Relaxed surfaces of CdMgCl4 (P2/m)

Miller indices refer to the conventional cell with roughly a = 6.5 Å, b = 3.7 Å, c = 6.1 Å, beta = 110.5°. A slab's termination, or an adsorbate's site, needn't be the most stable one. Unless it was free, the lattice is the bulk crystal's, which may come from another functional.

A (001) slab (3 Cd, 12 Cl and 3 Mg atoms), relaxed in r2SCAN+rVV10:
18
Lattice="3.7218 0 0 0 6.4922 0 0 0 28.8841" pbc="T T F"
Cl 1.861 3.326 7.166
Cl 0 6.396 7.211
Cd 0 2.151 8.593
Mg 1.861 5.394 8.594
Cl 1.861 0.976 10.012
Cl 0 4.393 9.984
Cl 1.861 5.472 13.026
Cl 0 2.053 13.055
Mg 1.861 1.052 14.442
Cd 0 4.298 14.442
Cl 0 0.05 15.829
Cl 1.861 3.123 15.858
Cl 1.861 1.127 18.872
Cl 0 4.203 18.9
Mg 1.861 3.201 20.29
Cd 0 6.444 20.291
Cl 0 2.199 21.673
Cl 1.861 5.269 21.718
